Relaxed point defects in TaNb2W2 (Cmcm)

Each is one defect in a periodic cell, named by the atoms that it adds and removes. Nearby atoms may have rearranged, and its site needn't be the most stable one. Unless it was free, the lattice is the bulk crystal's, which may come from another functional.

Ti in place of one Ta atom (Nb24Ta11TiW24), relaxed in r2SCAN:
60
Lattice="-9.7071 0 0 3.2357 0 9.198 8.0893 11.445 0" pbc="T T T"
Ta -3.221 3.379 1.149
Nb -4.853 5.779 1.149
Nb -1.619 5.78 1.148
W -3.235 8.037 1.148
Nb -1.618 10.306 1.149
Nb 4.854 10.301 1.148
W -8.09 1.134 1.15
W -4.855 1.133 1.15
W -1.619 1.131 1.15
Ta -6.484 3.379 1.152
Ti 0.003 3.379 1.15
Nb 1.617 5.781 1.151
W 0 8.033 1.151
W 3.236 8.035 1.151
Nb 1.617 10.302 1.151
Nb -6.473 1.144 3.449
Nb -3.234 1.142 3.446
Nb -0.001 1.156 3.433
W -4.854 3.411 3.449
W -1.618 3.412 3.447
Nb 0 5.648 3.434
Nb -3.233 5.663 3.447
Nb 3.235 5.665 3.448
Ta -1.618 8.062 3.446
W 0 10.318 3.449
W 6.473 10.318 3.447
W 1.617 3.411 3.451
Ta 1.617 8.06 3.451
Ta 4.851 8.062 3.452
W 3.237 10.318 3.451
W -1.618 1.132 5.746
W 1.617 1.133 5.749
Ta -3.234 3.379 5.749
Ta 0.001 3.379 5.743
Nb -1.617 5.777 5.745
Nb 1.618 5.776 5.749
W 0.001 8.033 5.746
W 6.472 8.034 5.747
Nb 8.089 10.309 5.743
W -4.855 1.131 5.752
Ta 3.237 3.38 5.755
Nb 4.852 5.776 5.752
W 3.236 8.031 5.752
Nb 1.617 10.308 5.752
Nb 4.853 10.304 5.75
Nb 0.002 1.143 8.049
W -1.618 3.41 8.05
W 1.618 3.412 8.048
Nb 0.002 5.664 8.049
Ta 1.618 8.062 8.048
Ta 8.087 8.063 8.044
W 3.235 10.317 8.05
W 6.473 10.317 8.046
W 9.708 10.319 8.047
Nb -3.238 1.143 8.053
Nb 3.237 1.155 8.064
W 4.853 3.411 8.051
Nb 3.238 5.648 8.064
Nb 6.47 5.664 8.052
Ta 4.852 8.06 8.051

Ti in place of one Nb atom (Nb23Ta12TiW24), relaxed in r2SCAN:
60
Lattice="-9.7071 0 0 3.2357 0 9.198 8.0893 11.445 0" pbc="T T T"
W -8.09 1.131 1.149
W -1.619 1.13 1.148
Ta 0.002 3.381 1.149
Nb -1.591 5.78 1.147
Ti 1.617 5.813 1.15
W -3.235 8.033 1.149
W -0.005 8.036 1.149
Nb -1.618 10.306 1.146
W -4.854 1.127 1.153
Ta -6.47 3.383 1.151
Ta -3.235 3.381 1.15
Nb -4.881 5.781 1.152
W 3.241 8.041 1.15
Nb 1.618 10.303 1.151
Nb 4.853 10.307 1.152
Nb 0 1.146 3.447
W -1.618 3.411 3.448
W 1.617 3.429 3.434
Nb -3.236 5.665 3.446
Ta 1.616 8.043 3.423
Ta -1.618 8.065 3.446
W 0.003 10.314 3.447
Nb -6.471 1.143 3.451
Nb -3.235 1.142 3.455
W -4.854 3.412 3.452
Nb -0.001 5.66 3.451
Nb 3.24 5.659 3.455
Ta 4.853 8.064 3.451
W 3.236 10.311 3.452
W 6.471 10.314 3.452
W 1.618 1.131 5.742
Ta 0.002 3.383 5.744
Ta 3.236 3.383 5.749
Nb -1.619 5.783 5.748
Nb 1.614 5.779 5.74
W 0.002 8.031 5.743
W 3.237 8.025 5.749
Nb 1.619 10.296 5.742
Nb 8.089 10.303 5.746
W -4.855 1.129 5.754
W -1.619 1.129 5.751
Ta -3.237 3.382 5.755
Nb 4.856 5.781 5.757
W 6.471 8.03 5.754
Nb 4.854 10.296 5.757
Nb 0.001 1.143 8.046
Nb 3.235 1.145 8.045
W 1.617 3.411 8.046
Nb 3.233 5.66 8.04
Nb 6.474 5.659 8.048
Ta 1.618 8.063 8.046
W 3.237 10.311 8.046
W 6.471 10.314 8.049
W 9.708 10.313 8.043
Nb -3.237 1.143 8.051
W -1.619 3.413 8.051
W 4.853 3.428 8.063
Nb 0 5.665 8.052
Ta 4.854 8.043 8.074
Ta 8.087 8.066 8.05

Ti in place of one W atom (Nb24Ta12TiW23), relaxed in r2SCAN:
60
Lattice="-9.7071 0 0 3.2357 0 9.198 8.0893 11.445 0" pbc="T T T"
W -1.597 1.13 1.15
Ta -3.234 3.385 1.15
Ta -0.021 3.403 1.15
Nb -1.621 5.791 1.146
W -3.237 8.033 1.147
W 0.001 8.029 1.148
Nb -1.635 10.274 1.15
Nb 1.636 10.276 1.149
Nb 4.853 10.305 1.15
Ti -8.091 1.102 1.151
W -4.875 1.129 1.151
Ta -6.45 3.406 1.15
Nb -4.851 5.789 1.152
Nb 1.616 5.779 1.151
W 3.236 8.032 1.153
Nb -3.236 1.143 3.446
W -1.618 3.414 3.447
W 1.616 3.385 3.424
Nb 0.002 5.664 3.447
W -0.001 10.337 3.42
W 6.472 10.315 3.447
Nb -6.454 1.141 3.465
Nb -0.019 1.144 3.46
W -4.853 3.415 3.451
Nb -3.238 5.665 3.456
Nb 3.238 5.662 3.454
Ta -1.619 8.066 3.451
Ta 1.617 8.064 3.453
Ta 4.854 8.069 3.456
W 3.237 10.316 3.453
W -1.619 1.132 5.75
W 1.617 1.129 5.743
Ta -3.236 3.38 5.75
Ta 0.002 3.382 5.748
Ta 3.237 3.378 5.748
Nb -1.618 5.782 5.747
Nb 1.618 5.775 5.741
W 0 8.041 5.738
Nb 1.618 10.304 5.748
Nb 8.089 10.307 5.747
W -4.855 1.131 5.755
Nb 4.853 5.773 5.758
W 3.236 8.037 5.756
W 6.472 8.034 5.752
Nb 4.853 10.304 5.75
Nb -3.218 1.142 8.039
Nb 3.218 1.142 8.033
W 1.616 3.413 8.046
Nb -0.001 5.667 8.04
Nb 3.235 5.66 8.046
Nb 6.474 5.663 8.05
Ta 1.616 8.066 8.041
Ta 4.851 8.062 8.047
Ta 8.09 8.07 8.043
W 9.708 10.316 8.044
Nb 0 1.144 8.052
W -1.618 3.418 8.051
W 4.855 3.383 8.074
W 3.239 10.337 8.075
W 6.471 10.316 8.051
